Relaxed structures from a DFT study of N on Si's site at the intrinsic stacking fault on (111) in SiC (F-43m)

They can include metastable forms, forms that only their symmetry keeps from distorting, and reference structures, such as a clean host or a free molecule. Many lattices were held, and may come from another functional. Learned potentials proposed many of the starting structures, and made any amorphous part.

A periodic cell with the fault and a point defect at one site (132 C, 1 N and 131 Si atoms, charge +1), relaxed in r2SCAN:
264
Lattice="9.2362 -5.3325 0 0 10.6651 0 0 0 27.6685" pbc="T T T"
C 4.619 -2.667 1.878
C 7.697 -2.667 1.878
C 0.001 0 1.878
C 3.079 -0.001 1.877
C 6.158 0 1.878
C 1.54 2.666 1.877
C 4.619 2.666 1.877
C 7.698 2.666 1.878
C 0 5.332 1.878
C 3.08 5.332 1.878
C 6.159 5.332 1.878
C 1.54 7.998 1.878
Si 6.158 -3.556 2.505
Si 1.54 -0.89 2.504
Si 4.619 -0.89 2.504
Si 7.697 -0.889 2.505
Si 0 1.777 2.504
Si 3.079 1.777 2.503
Si 6.159 1.777 2.504
Si 1.54 4.443 2.504
Si 4.619 4.443 2.504
Si 7.698 4.443 2.505
Si 0.001 7.109 2.505
Si 3.08 7.109 2.505
C 6.158 -3.556 4.396
C 1.54 -0.89 4.395
C 4.619 -0.89 4.395
C 7.697 -0.889 4.395
C 0 1.777 4.395
C 3.079 1.777 4.394
C 6.159 1.777 4.395
C 1.54 4.444 4.395
C 4.619 4.444 4.395
C 7.698 4.443 4.395
C 0.001 7.11 4.396
C 3.079 7.109 4.395
Si 7.697 -4.444 5.02
Si 3.079 -1.779 5.019
Si 6.158 -1.778 5.02
Si 1.54 0.888 5.018
Si 4.619 0.888 5.018
Si 7.698 0.888 5.02
Si 0 3.555 5.019
Si 3.079 3.555 5.018
Si 6.159 3.555 5.019
Si 1.54 6.221 5.02
Si 4.619 6.221 5.02
Si 0.001 8.887 5.021
C 7.697 -4.445 6.914
C 6.159 -1.778 6.914
C 1.54 0.888 6.91
C 4.619 0.888 6.91
C 7.698 0.888 6.914
C 0 3.555 6.911
C 3.079 3.555 6.91
C 6.159 3.555 6.911
C 1.54 6.222 6.914
C 4.619 6.222 6.914
C 0 8.887 6.914
C 3.079 8.886 6.911
Si 4.619 -2.665 7.537
Si 7.698 -2.668 7.537
Si 0.001 0 7.535
Si 3.079 -0.002 7.53
Si 6.158 0 7.535
Si 1.539 2.667 7.529
Si 4.62 2.667 7.53
Si 7.697 2.665 7.537
Si 0.002 5.332 7.537
Si 3.079 5.332 7.535
Si 6.157 5.332 7.537
Si 1.54 8 7.537
C 4.619 -2.663 9.433
C 7.7 -2.669 9.433
C 0.001 0 9.43
C 3.079 -0.001 9.422
C 6.158 0 9.43
C 1.539 2.666 9.422
C 4.619 2.666 9.422
C 7.695 2.664 9.433
C 0.003 5.331 9.433
C 3.079 5.332 9.429
C 6.155 5.331 9.433
C 1.539 8.002 9.433
Si 7.698 -0.89 10.049
Si 3.079 1.777 10.024
Si 7.697 4.443 10.049
Si 3.079 7.11 10.049
Si 6.158 -3.555 10.053
Si 1.541 -0.883 10.052
Si 4.618 -0.884 10.052
Si 0.006 1.775 10.052
Si 6.153 1.775 10.052
Si 1.544 4.44 10.052
Si 4.614 4.44 10.052
Si 0.001 7.11 10.053
C 6.158 -3.555 11.948
C 7.695 -0.888 11.94
C 3.079 1.777 11.91
C 7.699 4.445 11.941
C 0 7.11 11.948
C 3.079 7.108 11.941
C 1.546 -0.876 11.955
C 4.613 -0.876 11.955
C 0.015 1.776 11.955
C 6.144 1.776 11.955
C 1.548 4.432 11.955
C 4.61 4.432 11.955
Si 7.706 -4.443 12.566
Si 6.152 -1.771 12.566
Si 9.232 -1.775 12.568
Si 1.575 0.909 12.572
Si 4.583 0.909 12.572
Si 7.688 0.89 12.566
Si 3.079 3.514 12.571
Si 6.162 3.557 12.568
Si 1.543 6.213 12.566
Si 4.615 6.213 12.566
Si 0.006 8.894 12.567
Si 3.079 8.882 12.568
C 7.738 -4.434 14.459
C 9.218 -1.767 14.459
C 6.129 -1.748 14.459
C 7.657 0.899 14.459
C 1.711 0.987 14.518
C 4.447 0.988 14.518
C 3.079 3.358 14.517
C 6.176 3.565 14.459
C 1.551 6.181 14.459
C 4.607 6.181 14.459
C 0.03 8.917 14.459
C 3.079 8.866 14.459
Si 6.158 -3.555 15.091
Si 1.589 -0.878 15.107
Si 4.569 -0.878 15.107
Si 7.68 -0.879 15.096
Si 0.035 1.814 15.107
N 3.08 1.777 15.071
Si 6.124 1.814 15.107
Si 1.525 4.395 15.107
Si 4.634 4.396 15.107
Si 7.715 4.453 15.096
Si 0 7.11 15.091
Si 3.079 7.09 15.096
C 3.079 1.777 16.788
C 6.158 -3.555 16.973
C 9.232 -3.547 16.978
C 4.614 -0.897 16.978
C 7.693 -0.887 16.979
C 6.163 1.786 16.978
C 1.53 4.443 16.978
C 4.628 4.443 16.978
C 7.702 4.446 16.979
C 0.001 7.11 16.973
C 3.079 7.105 16.979
C 1.545 9.768 16.978
Si 7.695 -4.443 17.607
Si 6.158 -1.781 17.607
Si 9.23 -1.774 17.617
Si 1.533 0.884 17.554
Si 4.626 0.884 17.554
Si 7.7 0.89 17.607
Si 3.079 3.563 17.554
Si 6.165 3.559 17.617
Si 1.538 6.222 17.607
Si 4.621 6.223 17.607
Si 0.001 8.884 17.607
Si 3.079 8.879 17.617
C 1.558 0.899 19.445
C 4.601 0.898 19.445
C 3.079 3.535 19.445
C 7.699 -4.441 19.484
C 6.155 -1.778 19.483
C 9.234 -1.776 19.489
C 7.696 0.892 19.483
C 6.161 3.557 19.489
C 1.538 6.218 19.484
C 4.621 6.218 19.484
C 0.004 8.887 19.484
C 3.079 8.883 19.489
Si 7.695 -2.665 20.121
Si 0.007 0.003 20.101
Si 3.08 0 20.104
Si 6.152 0.003 20.101
Si 9.234 0.001 20.121
Si 1.54 2.666 20.104
Si 4.618 2.666 20.104
Si 7.7 2.668 20.121
Si 3.08 5.325 20.101
Si 6.161 5.333 20.121
Si 1.54 7.995 20.121
Si 4.619 7.995 20.121
C 7.696 -2.666 21.999
C 0.008 0.003 21.986
C 3.08 0.001 21.987
C 6.151 0.003 21.986
C 1.542 2.665 21.987
C 4.617 2.665 21.987
C 7.7 2.667 21.999
C -0.001 5.333 21.999
C 3.08 5.324 21.986
C 6.16 5.333 21.999
C 1.54 7.996 21.999
C 4.619 7.996 21.999
Si 6.158 -3.556 22.633
Si 1.542 -0.889 22.625
Si 4.617 -0.889 22.625
Si 7.694 -0.887 22.626
Si 0.002 1.779 22.625
Si 3.08 1.777 22.624
Si 6.157 1.779 22.625
Si 1.54 4.441 22.625
Si 4.62 4.441 22.625
Si 7.702 4.446 22.626
Si 0.001 7.109 22.633
Si 3.08 7.105 22.626
C 6.158 -3.556 24.514
C 1.541 -0.889 24.509
C 4.618 -0.889 24.509
C 7.695 -0.888 24.51
C 0.002 1.777 24.509
C 3.08 1.777 24.508
C 6.157 1.777 24.509
C 1.54 4.442 24.509
C 4.619 4.442 24.509
C 7.701 4.445 24.51
C 0.001 7.11 24.514
C 3.08 7.106 24.51
Si 7.699 -4.444 25.143
Si 6.157 -1.778 25.143
Si 1.541 0.888 25.141
Si 4.619 0.888 25.141
Si 7.697 0.889 25.143
Si 0 3.555 25.141
Si 3.08 3.554 25.141
Si 6.159 3.555 25.141
Si 1.54 6.219 25.143
Si 4.619 6.219 25.143
Si 0.002 8.888 25.143
Si 3.08 8.886 25.141
C 7.699 -4.444 27.029
C 3.08 -1.779 27.027
C 6.158 -1.778 27.029
C 1.541 0.888 27.028
C 4.619 0.888 27.028
C 7.697 0.888 27.029
C 0 3.555 27.027
C 3.08 3.554 27.028
C 6.159 3.555 27.027
C 1.541 6.22 27.029
C 4.619 6.22 27.029
C 0.002 8.887 27.029
Si 4.619 -2.667 27.658
Si 7.698 -2.666 27.658
Si 0.001 0 27.658
Si 3.08 -0.001 27.657
Si 6.158 0 27.658
Si 1.54 2.666 27.657
Si 4.619 2.666 27.657
Si 7.698 2.666 27.658
Si 0.001 5.332 27.658
Si 3.08 5.331 27.658
Si 6.159 5.332 27.658
Si 1.541 7.998 27.658

A periodic cell with the fault and a point defect at one site (132 C, 1 N and 131 Si atoms, charge +1), relaxed in r2SCAN:
264
Lattice="9.2362 -5.3325 0 0 10.6651 0 0 0 27.6685" pbc="T T T"
C 4.619 -2.667 1.881
C 7.697 -2.667 1.881
C 0 -0.001 1.882
C 3.08 -0.001 1.882
C 6.158 -0.001 1.881
C 1.54 2.666 1.882
C 4.619 2.666 1.881
C 7.697 2.666 1.881
C 0 5.332 1.882
C 3.079 5.332 1.881
C 6.158 5.332 1.882
C 1.54 7.998 1.881
Si 6.158 -3.555 2.505
Si 1.54 -0.89 2.506
Si 4.619 -0.89 2.507
Si 7.697 -0.889 2.505
Si 0 1.777 2.506
Si 3.079 1.777 2.506
Si 6.158 1.777 2.505
Si 1.54 4.444 2.507
Si 4.619 4.443 2.505
Si 7.696 4.443 2.507
Si 0.001 7.11 2.505
Si 3.079 7.11 2.505
C 6.158 -3.556 4.398
C 1.54 -0.89 4.398
C 4.62 -0.89 4.401
C 7.698 -0.889 4.398
C 0 1.778 4.398
C 3.08 1.778 4.398
C 6.158 1.777 4.397
C 1.54 4.446 4.401
C 4.618 4.443 4.398
C 7.695 4.442 4.401
C 0 7.11 4.398
C 3.079 7.11 4.398
Si 7.696 -4.444 5.02
Si 3.08 -1.779 5.02
Si 6.161 -1.78 5.024
Si 1.54 0.888 5.017
Si 4.62 0.888 5.02
Si 7.697 0.888 5.019
Si 0 3.556 5.02
Si 3.08 3.556 5.02
Si 6.154 3.553 5.023
Si 1.54 6.225 5.024
Si 4.619 6.221 5.019
Si 0 8.886 5.02
C 3.081 -1.778 6.915
C 6.166 -1.782 6.922
C 1.54 0.889 6.911
C 4.62 0.887 6.915
C 7.697 0.889 6.912
C 0.001 3.557 6.915
C 3.078 3.557 6.915
C 6.15 3.55 6.922
C 9.234 3.554 6.915
C 1.54 6.23 6.922
C 4.618 6.221 6.912
C 7.696 6.219 6.915
Si 4.622 -2.669 7.535
Si 7.708 -2.673 7.544
Si 3.081 -0.001 7.527
Si 6.162 -0.003 7.535
Si 1.54 2.668 7.527
Si 4.607 2.66 7.545
Si 7.693 2.664 7.535
Si 0 5.337 7.535
Si 3.079 5.337 7.535
Si 6.154 5.33 7.535
Si 9.235 5.331 7.527
Si 1.54 8.011 7.545
C 4.627 -2.669 9.428
C 3.083 -0.002 9.42
C 6.164 -0.006 9.428
C 1.539 2.671 9.42
C 7.689 2.664 9.428
C 0.002 5.341 9.428
C 3.077 5.341 9.428
C 6.151 5.326 9.428
C 9.233 5.33 9.42
C 7.721 -2.68 9.457
C 4.595 2.652 9.458
C 1.54 8.026 9.458
Si 4.626 -0.893 10.044
Si 7.69 4.439 10.044
Si 1.54 4.452 10.044
Si 7.709 -0.893 10.051
Si 1.54 -0.842 10.056
Si 0.04 1.754 10.056
Si 3.039 1.754 10.055
Si 6.149 1.77 10.051
Si 9.234 1.789 10.051
Si 4.607 4.44 10.051
Si 3.081 7.122 10.051
Si 6.167 7.102 10.051
C 6.194 -3.566 11.937
C 4.633 -0.897 11.932
C 7.725 -0.915 11.937
C 6.121 1.766 11.937
C 4.59 4.418 11.937
C 7.682 4.435 11.932
C 1.54 4.461 11.932
C 0.009 7.148 11.937
C 3.07 7.147 11.937
C 1.54 -0.701 11.996
C 0.162 1.684 11.996
C 2.917 1.684 11.996
Si 6.174 -1.787 12.571
Si 3.093 -1.731 12.585
N 1.54 0.889 12.553
Si 4.585 0.853 12.585
Si 7.697 0.889 12.574
Si 0.047 3.544 12.585
Si 3.032 3.544 12.585
Si 6.141 3.545 12.571
Si 9.223 3.602 12.585
Si 1.54 6.241 12.571
Si 4.618 6.221 12.574
Si 7.73 6.186 12.585
C 1.54 0.889 14.268
C 3.088 -1.778 14.455
C 6.161 -1.779 14.455
C 4.623 0.882 14.455
C 7.697 0.889 14.455
C 0.004 3.563 14.456
C 3.075 3.563 14.456
C 6.155 3.554 14.455
C 9.228 3.555 14.456
C 1.54 6.225 14.455
C 4.618 6.221 14.455
C 7.692 6.214 14.456
Si 9.23 -3.551 15.037
Si 3.086 1.781 15.037
Si 1.54 9.769 15.037
Si 6.155 -3.554 15.09
Si 4.624 -0.892 15.097
Si 7.696 -0.887 15.09
Si 6.16 1.778 15.09
Si 4.62 4.446 15.09
Si 7.691 4.441 15.097
Si 1.54 4.451 15.097
Si 0 7.108 15.09
Si 3.08 7.108 15.09
C 1.54 -0.872 16.935
C 0.015 1.769 16.935
C 3.065 1.769 16.935
C 6.16 -3.556 16.973
C 4.623 -0.891 16.974
C 7.699 -0.89 16.972
C 6.156 1.777 16.972
C 1.54 4.449 16.974
C 4.617 4.443 16.972
C 7.693 4.442 16.974
C 0.001 7.112 16.972
C 3.079 7.112 16.972
Si 7.702 -4.445 17.593
Si 3.079 -1.773 17.593
Si 6.161 -1.779 17.607
Si 1.54 0.889 17.592
Si 4.615 0.887 17.594
Si 7.697 0.889 17.606
Si 0.004 3.553 17.593
Si 3.076 3.553 17.593
Si 6.155 3.553 17.607
Si 1.54 6.225 17.607
Si 4.619 6.222 17.606
Si 0.001 8.892 17.593
C 7.702 -4.441 19.476
C 3.075 -1.775 19.476
C 6.158 -1.777 19.484
C 1.54 0.889 19.473
C 4.615 0.891 19.476
C 7.698 0.889 19.484
C 0.001 3.55 19.476
C 3.08 3.55 19.476
C 6.159 3.555 19.484
C 1.54 6.221 19.484
C 4.619 6.221 19.484
C 0.005 8.89 19.476
Si 4.617 -2.665 20.113
Si 7.698 -2.666 20.115
Si 0.003 0.001 20.112
Si 3.078 0.001 20.112
Si 6.156 0.002 20.113
Si 1.54 2.665 20.112
Si 4.619 2.666 20.115
Si 7.7 2.667 20.113
Si 0.001 5.33 20.113
Si 3.08 5.33 20.113
Si 6.16 5.334 20.113
Si 1.54 7.999 20.114
C 4.617 -2.665 21.997
C 7.698 -2.666 21.997
C 0.002 0.001 21.995
C 3.079 0.001 21.995
C 6.157 0.001 21.997
C 1.541 2.665 21.995
C 4.619 2.666 21.997
C 7.7 2.667 21.997
C 0.001 5.331 21.997
C 3.08 5.331 21.997
C 6.16 5.334 21.997
C 1.541 7.999 21.997
Si 6.158 -3.554 22.628
Si 1.541 -0.889 22.628
Si 4.618 -0.888 22.628
Si 7.697 -0.889 22.628
Si 0.001 1.777 22.628
Si 3.08 1.778 22.628
Si 6.159 1.778 22.628
Si 1.541 4.442 22.628
Si 4.62 4.444 22.628
Si 7.699 4.445 22.628
Si 0.002 7.109 22.628
Si 3.079 7.109 22.628
C 6.158 -3.555 24.514
C 1.54 -0.889 24.514
C 4.619 -0.889 24.514
C 7.697 -0.889 24.514
C 0.001 1.777 24.514
C 3.079 1.777 24.514
C 6.159 1.778 24.514
C 1.54 4.443 24.514
C 4.619 4.444 24.514
C 7.698 4.444 24.514
C 0.001 7.109 24.514
C 3.079 7.109 24.514
Si 7.698 -4.444 25.143
Si 3.079 -1.778 25.143
Si 6.158 -1.777 25.143
Si 1.54 0.889 25.144
Si 4.619 0.889 25.143
Si 7.698 0.889 25.144
Si 0.001 3.555 25.143
Si 3.08 3.555 25.143
Si 6.159 3.555 25.144
Si 1.54 6.221 25.144
Si 4.619 6.221 25.144
Si 0.001 8.887 25.143
C 7.697 -4.444 27.032
C 3.079 -1.778 27.032
C 6.158 -1.778 27.032
C 1.54 0.889 27.033
C 4.619 0.889 27.032
C 7.698 0.889 27.032
C 0.001 3.555 27.032
C 3.079 3.555 27.032
C 6.158 3.555 27.032
C 1.54 6.221 27.032
C 4.619 6.221 27.032
C 0.001 8.887 27.032
Si 4.619 -2.666 27.659
Si 7.697 -2.666 27.659
Si 0 0 27.659
Si 3.08 0 27.66
Si 6.158 0 27.659
Si 1.54 2.666 27.659
Si 4.619 2.666 27.659
Si 7.698 2.666 27.659
Si 0.001 5.332 27.659
Si 3.079 5.332 27.659
Si 6.158 5.332 27.659
Si 1.54 7.999 27.659

A periodic cell with the fault and a point defect at one site (132 C, 1 N and 131 Si atoms, charge +1), relaxed in r2SCAN:
264
Lattice="9.2362 -5.3325 0 0 10.6651 0 0 0 27.6685" pbc="T T T"
C 4.618 -2.667 1.874
C 7.697 -2.667 1.873
C 0.001 -0.001 1.874
C 3.079 -0.001 1.874
C 6.157 -0.001 1.874
C 1.54 2.665 1.874
C 4.619 2.666 1.873
C 7.698 2.666 1.874
C 0 5.331 1.874
C 3.079 5.331 1.874
C 6.159 5.332 1.874
C 1.54 7.997 1.873
Si 6.158 -3.556 2.503
Si 1.54 -0.89 2.503
Si 4.618 -0.889 2.504
Si 7.697 -0.889 2.503
Si 0 1.777 2.503
Si 3.079 1.777 2.503
Si 6.158 1.777 2.503
Si 1.54 4.443 2.504
Si 4.619 4.443 2.503
Si 7.698 4.443 2.504
Si 0 7.109 2.503
Si 3.079 7.109 2.503
C 6.158 -3.555 4.392
C 1.54 -0.889 4.391
C 4.618 -0.889 4.392
C 7.697 -0.889 4.392
C 0 1.777 4.391
C 3.079 1.777 4.391
C 6.158 1.777 4.392
C 1.54 4.443 4.392
C 4.619 4.444 4.392
C 7.698 4.444 4.392
C 0.001 7.109 4.392
C 3.079 7.109 4.392
Si 7.697 -4.444 5.019
Si 3.079 -1.778 5.019
Si 6.157 -1.777 5.019
Si 1.54 0.888 5.018
Si 4.619 0.889 5.019
Si 7.697 0.889 5.019
Si 0 3.555 5.019
Si 3.079 3.555 5.019
Si 6.158 3.555 5.019
Si 1.54 6.221 5.019
Si 4.619 6.221 5.019
Si 0 8.887 5.019
C 7.697 -4.443 6.909
C 3.079 -1.778 6.909
C 6.157 -1.777 6.909
C 1.54 0.889 6.908
C 4.619 0.889 6.909
C 7.697 0.889 6.91
C 0 3.555 6.909
C 3.079 3.555 6.909
C 6.158 3.555 6.909
C 1.54 6.221 6.909
C 4.619 6.221 6.91
C 0 8.887 6.909
Si 4.619 -2.666 7.535
Si 7.697 -2.666 7.533
Si 0 0 7.533
Si 3.079 0 7.533
Si 6.158 0 7.535
Si 1.54 2.667 7.533
Si 4.619 2.667 7.533
Si 7.697 2.666 7.535
Si 0.001 5.333 7.535
Si 3.079 5.333 7.535
Si 6.158 5.332 7.535
Si 1.54 7.998 7.534
C 4.619 -2.666 9.428
C 7.696 -2.666 9.426
C 0 0 9.425
C 3.079 0 9.425
C 6.158 0 9.428
C 1.54 2.666 9.425
C 4.619 2.667 9.426
C 7.697 2.666 9.429
C 0.001 5.333 9.428
C 3.079 5.333 9.429
C 6.158 5.332 9.428
C 1.54 7.998 9.426
Si 4.618 -0.888 10.05
Si -0.001 1.778 10.044
Si 3.08 1.778 10.044
Si 1.54 4.443 10.05
Si 7.698 4.444 10.05
Si 1.54 9.775 10.044
Si 6.159 -3.556 10.05
Si 7.698 -0.889 10.05
Si 6.157 1.777 10.05
Si 4.618 4.444 10.05
Si 0 7.111 10.05
Si 3.079 7.111 10.05
C 6.16 -3.557 11.945
C 1.54 -0.889 11.936
C 4.617 -0.888 11.946
C 7.699 -0.89 11.945
C 0 1.777 11.936
C 3.08 1.777 11.936
C 6.156 1.776 11.946
C 1.54 4.441 11.946
C 4.617 4.442 11.945
C 7.699 4.445 11.946
C 0 7.112 11.946
C 3.079 7.112 11.945
Si 1.54 0.888 12.544
Si 7.702 -4.443 12.571
Si 3.075 -1.774 12.571
Si 6.158 -1.778 12.568
Si 4.614 0.89 12.571
Si 7.697 0.889 12.57
Si 0.002 3.55 12.571
Si 3.078 3.55 12.571
Si 6.158 3.555 12.568
Si 1.54 6.221 12.568
Si 4.619 6.221 12.57
Si 0.004 8.891 12.571
C 1.54 0.888 14.434
C 7.712 -4.443 14.479
C 3.07 -1.767 14.479
C 6.159 -1.779 14.463
C 4.604 0.89 14.479
C 7.697 0.888 14.47
C 0.006 3.541 14.479
C 3.074 3.54 14.479
C 6.157 3.554 14.463
C 1.54 6.221 14.463
C 4.619 6.22 14.47
C 0.01 8.898 14.479
Si 6.166 -3.557 15.087
Si 4.622 -0.892 15.091
Si 7.702 -0.897 15.087
Si 1.54 -0.848 15.095
Si 0.037 1.756 15.095
Si 3.043 1.756 15.095
Si 6.149 1.776 15.087
Si 1.54 4.447 15.091
Si 4.614 4.436 15.087
Si 7.694 4.441 15.091
Si 0.004 7.117 15.087
Si 3.076 7.117 15.087
C 6.196 -3.565 16.98
C 4.634 -0.899 16.984
C 7.724 -0.918 16.98
C 1.54 -0.696 17.042
C 0.168 1.68 17.042
C 2.911 1.679 17.042
C 6.119 1.767 16.98
C 4.592 4.414 16.98
C 7.682 4.434 16.984
C 1.54 4.461 16.984
C 0.012 7.147 16.98
C 3.068 7.147 16.98
Si 6.174 -1.788 17.612
Si 3.09 -1.734 17.624
N 1.541 0.888 17.605
Si 4.585 0.856 17.624
Si 7.697 0.888 17.607
Si 0.044 3.541 17.624
Si 3.036 3.541 17.623
Si 6.142 3.545 17.612
Si 9.226 3.598 17.624
Si 1.54 6.239 17.612
Si 4.619 6.22 17.607
Si 7.731 6.189 17.624
C 1.54 0.887 19.287
C 6.162 -1.781 19.489
C 4.623 0.886 19.489
C 7.697 0.887 19.484
C -0.001 3.557 19.489
C 3.08 3.557 19.489
C 6.154 3.552 19.489
C 9.234 3.551 19.489
C 1.54 6.224 19.489
C 4.619 6.22 19.484
C 7.693 6.219 19.489
C 3.082 8.883 19.489
Si 7.697 -2.668 20.122
Si 3.085 -0.004 20.07
Si 6.163 -0.004 20.12
Si 1.54 2.671 20.07
Si 4.619 2.665 20.122
Si 7.692 2.662 20.12
Si 0 5.337 20.12
Si 3.08 5.337 20.119
Si 6.153 5.328 20.12
Si 9.231 5.328 20.07
Si 1.54 7.997 20.122
Si 4.623 7.994 20.12
C 7.697 -2.668 21.998
C 0.019 0.009 21.961
C 3.061 0.009 21.961
C 6.157 0 21.997
C 1.54 2.643 21.961
C 4.619 2.665 21.998
C 7.699 2.664 21.996
C -0.001 5.33 21.997
C 3.081 5.329 21.996
C 6.159 5.333 21.997
C 1.54 7.997 21.998
C 4.617 7.997 21.997
Si 6.157 -3.555 22.632
Si 1.54 -0.889 22.619
Si 4.613 -0.887 22.614
Si 7.696 -0.89 22.632
Si 0.001 1.775 22.619
Si 3.078 1.775 22.619
Si 6.159 1.777 22.632
Si 1.54 4.436 22.614
Si 4.62 4.442 22.632
Si 7.703 4.446 22.614
Si 0.001 7.107 22.632
Si 3.079 7.107 22.632
C 6.157 -3.555 24.511
C 1.54 -0.888 24.501
C 4.612 -0.886 24.499
C 7.696 -0.89 24.511
C 0.002 1.775 24.501
C 3.078 1.775 24.502
C 6.159 1.777 24.511
C 1.54 4.435 24.499
C 4.62 4.443 24.511
C 7.704 4.446 24.499
C 0.001 7.108 24.511
C 3.079 7.108 24.511
Si 7.699 -4.444 25.139
Si 6.154 -1.777 25.139
Si 1.54 0.887 25.139
Si 4.617 0.889 25.139
Si 7.697 0.887 25.144
Si 0 3.552 25.139
Si 3.08 3.552 25.139
Si 6.161 3.556 25.139
Si 1.54 6.216 25.139
Si 4.619 6.22 25.144
Si 0.002 8.887 25.139
Si 3.077 8.887 25.139
C 7.698 -4.445 27.023
C 3.078 -1.778 27.024
C 6.155 -1.777 27.024
C 1.54 0.888 27.023
C 4.618 0.888 27.023
C 7.697 0.888 27.027
C 0.001 3.553 27.024
C 3.079 3.553 27.024
C 6.16 3.555 27.024
C 1.54 6.217 27.023
C 4.619 6.22 27.027
C 0.001 8.887 27.024
Si 7.696 -2.667 27.655
Si 0.001 -0.001 27.656
Si 3.079 -0.001 27.656
Si 6.157 0 27.657
Si 1.54 2.665 27.656
Si 4.619 2.666 27.655
Si 7.698 2.665 27.657
Si 0 5.33 27.657
Si 3.079 5.33 27.657
Si 6.159 5.332 27.657
Si 1.54 7.997 27.655
Si 4.618 7.998 27.657
